Relaxed surfaces of PdLiF5 (C2/c)

Miller indices refer to the conventional cell with roughly a = 7.2 Å, b = 7.1 Å, c = 7.3 Å, beta = 120.3°. A slab's termination, or an adsorbate's site, needn't be the most stable one. Unless it was free, the lattice is the bulk crystal's, which may come from another functional.

A (110) slab (30 F, 6 Li and 6 Pd atoms), relaxed in r2SCAN with the first 16 atoms held:
42
Lattice="5.1618 0 0 2.4601 6.7718 0 0 0 28.6933" pbc="T T F"
Li 3.859 0.556 11.944
Li 5.089 3.941 11.944
F 4.727 5.972 12.752
F 1.523 3.87 12.991
F 3.851 2.457 13.08
F 7.329 6.452 13.309
F 1.402 1.489 13.878
Pd 2.524 2.998 14.347
Pd 3.754 6.384 14.347
F 3.646 4.507 14.815
F 5.341 6.316 15.385
F 6.359 3.539 15.613
F 3.525 2.126 15.702
F 0.321 0.025 15.941
Li 5.121 2.055 16.749
Li 6.351 5.441 16.749
Li 3.658 2.37 7.637
F 2.128 1.456 7.853
F 3.502 4.082 8.096
F 6.484 5.585 8.193
F 4.798 1.395 8.544
Pd 1.241 1.44 9.548
Pd 2.453 4.856 9.499
F 3.789 6.278 9.5
F 6.301 3.392 9.564
F 2.851 1.446 10.534
F 3.618 4.056 10.806
F 6.522 5.616 10.856
F 5.476 1.501 11.208
F 4.595 3.848 17.552
F 1.691 2.034 17.666
F 4.122 0.952 18.148
F 2.178 4.916 18.197
F 4.438 6.266 18.398
Pd 2.518 1.213 19.148
Pd 3.822 4.563 19.141
F 3.152 2.89 19.894
F 5.408 4.25 20.081
F 0.927 1.443 20.172
F 3.28 0.384 20.696
F 3.113 5.329 20.738
Li 5.035 0.145 20.838

A (110) slab (30 F, 6 Li and 6 Pd atoms), relaxed in r2SCAN with the first 18 atoms held:
42
Lattice="5.1618 0 0 2.4601 6.7718 0 0 0 28.4546" pbc="T T F"
F 4.759 4.085 11.706
F 1.555 1.983 11.944
F 3.883 0.57 12.033
F 2.2 4.565 12.262
F 3.895 6.374 12.831
Pd 2.556 1.111 13.3
Pd 3.786 4.497 13.3
F 3.678 2.62 13.769
F 5.373 4.429 14.338
F 1.229 1.652 14.567
F 3.557 0.239 14.655
F 2.813 4.909 14.894
Li 5.153 0.168 15.702
Li 6.383 3.554 15.702
F 4.791 2.198 16.51
F 1.587 0.096 16.749
F 6.375 5.455 16.838
F 2.232 2.679 17.066
F 1.722 3.994 7.131
F 4.17 3.073 7.421
F 7.592 6.75 7.442
F 2.139 1.361 7.716
Pd 2.64 3.092 8.484
Pd 3.936 6.451 8.487
F 3.218 4.781 9.266
F 5.574 6.049 9.406
F 6.245 3.275 9.659
F 3.556 2.148 9.875
F 0.886 0.422 10.086
Li 5.143 2.126 10.825
Li 6.221 4.926 10.773
F 3.865 4.554 17.729
Pd 3.82 2.652 18.101
Pd 5.074 6.04 18.116
F 3.808 0.759 18.504
F 5.442 2.738 19.064
F 3.843 6.701 19.429
F 6.1 5.268 19.539
F 2.842 2.962 19.717
Li 1.255 1.82 20.338
Li 2.278 6.196 20.454
F 5.271 0.891 21.298

A (010) slab (30 F, 6 Li and 6 Pd atoms), relaxed in r2SCAN with the first 18 atoms held:
42
Lattice="7.2048 0 0 -3.525 6.3664 0 0 0 25.2506" pbc="T T F"
F 6.727 0.21 10.788
F -1.285 2.973 10.801
F 1.362 3.394 10.801
F 0.555 6.156 10.788
F 3.641 3.183 11.911
F 1.785 1.288 12.376
F -1.707 5.079 12.376
Li 0 0 12.625
Li 3.602 0 12.625
Pd -1.763 3.183 12.625
Pd 1.84 3.183 12.625
F 5.387 1.288 12.875
F 1.895 5.079 12.875
F 0.039 3.183 13.34
F 2.317 2.973 14.449
F 4.965 3.394 14.449
F 3.125 0.21 14.462
F -3.047 6.156 14.462
F 3.111 0.278 7.152
F -3.033 6.089 7.152
F 5.404 0 8.215
F 0.127 1.885 8.71
F -0.049 4.481 8.71
Pd 3.593 0.013 8.939
Pd -3.516 6.353 8.939
F 3.635 1.934 9.126
Li 1.882 3.03 9.076
Li -1.804 3.336 9.076
F 3.647 4.432 9.126
F 1.801 0 9.672
F 5.404 0 15.578
F 0.033 1.934 16.125
F 0.044 4.432 16.125
Li 5.484 3.03 16.174
Li 1.798 3.336 16.174
Pd 7.196 0.013 16.312
Pd 0.087 6.353 16.312
F 3.729 1.885 16.541
F 3.553 4.481 16.541
F 1.801 0 17.036
F 6.713 0.278 18.099
F 0.569 6.089 18.099

A (20-1) slab (30 F, 6 Li and 6 Pd atoms), relaxed in r2SCAN with the first 15 atoms held:
42
Lattice="7.2908 0 0 -3.6137 6.3322 0 0 0 26.5903" pbc="T T F"
F -2.48 4.848 11.476
F 1.329 1.338 11.963
F -0.033 3.964 12.175
Li 1.987 3.08 12.386
Pd -3.465 6.246 12.386
F 4.007 2.196 12.596
F 2.645 4.822 12.808
F 6.453 1.312 13.295
F 0.485 6.077 13.782
F -2.471 5.957 13.994
Pd 4.75 1.475 14.205
Li -0.702 4.641 14.205
F 1.067 3.326 14.415
F 5.401 3.206 14.627
F 3.047 1.638 15.114
F 1.262 3.419 6.907
F 3.167 4.662 8.299
Pd 1.996 3.178 8.598
F 0.928 1.607 8.795
F -1.572 5.37 8.981
Li -3.31 6.186 9.077
F 0.92 4.481 9.634
F -1.422 2.901 10.138
F 2.889 2.842 10.303
Pd -0.77 4.653 10.549
F 6.508 0.197 10.732
Li 4.416 1.757 10.783
F 3.499 0.064 10.943
F 3.201 4.475 15.633
F 5.447 0.793 15.84
F -1.118 5.322 15.981
Li -2.956 6.002 16.031
Pd 2.05 3.023 16.056
F 0.891 1.562 16.468
F 1.14 4.3 17.173
F -1.386 3.001 17.402
Li 4.66 1.574 17.52
F 3.108 2.671 17.583
Pd -0.719 4.732 17.775
F 3.623 0.113 18.144
F -2.43 5.331 18.193
F -0.335 4.187 19.501
